Relaxed structures: Cmcm YSi(001) on P63/mmc Ti(0001)

4 cells of YSi(001) on 12 of Ti(0001), with [100] along [1-210]; the film is strained by +2.8% and −3.6% in the plane and −0.2% along its normal. The learned potential PET-MAD placed the film on the substrate, for up to three pairs of terminations. DFT then relaxed up to 6 Å on each side of the interface, with the rest of the substrate held and the rest of the film rigid, and the same atoms of each slab alone.

The interface (24 Si, 60 Ti and 24 Y atoms), relaxed in r2SCAN+rVV10:
108
Lattice="-4.395 -7.6124 0 8.79 -5.0749 0 0 0 34.56" pbc="T T F"
Ti 1.456 -9.303 6.783
Ti 4.386 -9.303 6.783
Ti -2.939 -6.765 6.783
Ti -0.009 -6.765 6.783
Ti 2.921 -6.765 6.783
Ti 5.851 -6.765 6.783
Ti -1.474 -4.228 6.783
Ti 1.456 -4.228 6.783
Ti 4.386 -4.228 6.783
Ti 7.316 -4.228 6.783
Ti -0.009 -1.69 6.783
Ti 2.921 -1.69 6.783
Ti 4.395 -10.997 8.954
Ti 0 -8.459 8.954
Ti 2.93 -8.459 8.954
Ti 5.86 -8.459 8.954
Ti -1.465 -5.922 8.954
Ti 1.465 -5.922 8.954
Ti 4.395 -5.922 8.954
Ti 7.325 -5.922 8.954
Ti 0 -3.384 8.954
Ti 2.93 -3.384 8.954
Ti 5.86 -3.384 8.954
Ti 1.465 -0.847 8.954
Ti 1.465 -9.304 11.313
Ti 4.395 -9.304 11.313
Ti -2.93 -6.766 11.313
Ti 0 -6.766 11.313
Ti 2.93 -6.766 11.313
Ti 5.86 -6.766 11.313
Ti -1.465 -4.229 11.313
Ti 1.465 -4.229 11.313
Ti 4.395 -4.229 11.313
Ti 7.325 -4.229 11.313
Ti 0 -1.692 11.313
Ti 2.93 -1.692 11.313
Ti 1.581 -10.974 13.575
Ti 2.879 -8.419 13.565
Ti 5.857 -8.407 13.597
Ti -1.423 -6.028 13.577
Ti 4.384 -6.026 13.556
Ti 2.884 -3.404 13.597
Ti 0.084 -3.32 13.557
Ti 1.409 -0.823 13.565
Ti 4.419 -10.985 13.706
Ti 0.002 -8.482 13.706
Ti 1.402 -5.894 13.698
Ti 7.272 -5.878 13.7
Ti -1.401 -4.304 15.527
Ti 4.497 -4.249 15.521
Ti 1.512 -9.413 15.816
Ti 4.342 -9.176 15.824
Ti -2.809 -6.754 15.812
Ti 2.798 -1.709 15.828
Ti 2.923 -6.696 15.879
Ti -0.062 -1.717 15.881
Ti 5.834 -6.679 15.984
Ti 1.374 -4.248 15.98
Ti 3.174 -11.811 16.392
Ti 0.099 -6.988 16.394
Si 5.048 -10.375 17.986
Si -0.207 -9.316 17.993
Si 7.255 -6.167 18.148
Si 1.65 -5.726 18.148
Y 4.61 -4.762 18.264
Y -0.885 -4.135 18.269
Y 2.595 -8.585 18.387
Y -2.981 -8.091 18.387
Si 0.727 -10.11 20.112
Y 5.453 -7.775 20.054
Si 2.924 -6.305 20.143
Si -2.593 -5.71 20.111
Y 2.144 -3.357 20.053
Si -0.395 -1.903 20.144
Y 3.231 -11.609 20.161
Y -0.043 -7.129 20.164
Si 4.871 -9.984 22.033
Si -0.63 -9.362 22.033
Y 2.383 -8.547 22.045
Y -3.118 -7.924 22.045
Si 7.054 -6.191 22.066
Si 1.572 -5.537 22.065
Y 4.57 -4.738 22.054
Y -0.928 -4.111 22.054
Si 0.735 -10.139 23.948
Si 2.932 -6.333 23.948
Si -2.562 -5.699 23.948
Si -0.364 -1.892 23.948
Y 3.24 -11.589 23.968
Y 5.438 -7.783 23.968
Y -0.056 -7.149 23.968
Y 2.141 -3.343 23.968
Si 4.91 -10.015 25.896
Si -0.584 -9.38 25.896
Y 2.409 -8.571 25.877
Y -3.085 -7.937 25.877
Si 7.107 -6.209 25.896
Si 1.613 -5.574 25.896
Y 4.606 -4.765 25.877
Y -0.888 -4.131 25.877
Y 3.301 -11.621 27.797
Si 0.634 -10.082 27.822
Y 5.498 -7.815 27.797
Y 0.005 -7.181 27.797
Si 2.832 -6.276 27.822
Si -2.662 -5.642 27.822
Y 2.202 -3.375 27.797
Si -0.465 -1.836 27.822

The strained slab of Cmcm YSi(001) alone (24 Si and 24 Y atoms), relaxed in r2SCAN+rVV10:
48
Lattice="-4.395 -7.6124 0 8.79 -5.0749 0 0 0 23.04" pbc="T T F"
Si 4.952 -10.034 6.659
Si -0.541 -9.4 6.659
Y 2.294 -8.499 6.701
Y -3.2 -7.865 6.701
Si 7.15 -6.228 6.659
Si 1.656 -5.594 6.659
Y 4.492 -4.693 6.701
Y -1.002 -4.059 6.701
Y 3.171 -11.543 8.611
Si 0.652 -10.089 8.601
Y 5.368 -7.737 8.611
Y -0.125 -7.102 8.611
Si 2.85 -6.282 8.601
Si -2.644 -5.648 8.601
Y 2.072 -3.296 8.611
Si -0.447 -1.842 8.601
Y 2.333 -8.521 10.546
Y -3.161 -7.887 10.546
Y 4.53 -4.715 10.546
Y -0.963 -4.081 10.546
Si 4.828 -9.963 10.573
Si -0.666 -9.329 10.573
Si 7.025 -6.157 10.573
Si 1.532 -5.522 10.573
Y 3.201 -11.562 12.479
Si 0.695 -10.112 12.459
Y 5.398 -7.756 12.479
Y -0.095 -7.122 12.479
Si 2.893 -6.306 12.459
Si -2.601 -5.671 12.459
Y 2.102 -3.316 12.479
Si -0.403 -1.865 12.459
Si 4.87 -9.988 14.408
Si -0.623 -9.353 14.408
Y 2.369 -8.544 14.388
Y -3.124 -7.91 14.388
Si 7.068 -6.181 14.408
Si 1.574 -5.547 14.408
Y 4.567 -4.738 14.388
Y -0.927 -4.103 14.388
Y 3.262 -11.594 16.308
Si 0.595 -10.055 16.333
Y 5.459 -7.788 16.308
Y -0.034 -7.154 16.308
Si 2.792 -6.249 16.333
Si -2.701 -5.614 16.333
Y 2.163 -3.347 16.308
Si -0.504 -1.808 16.333
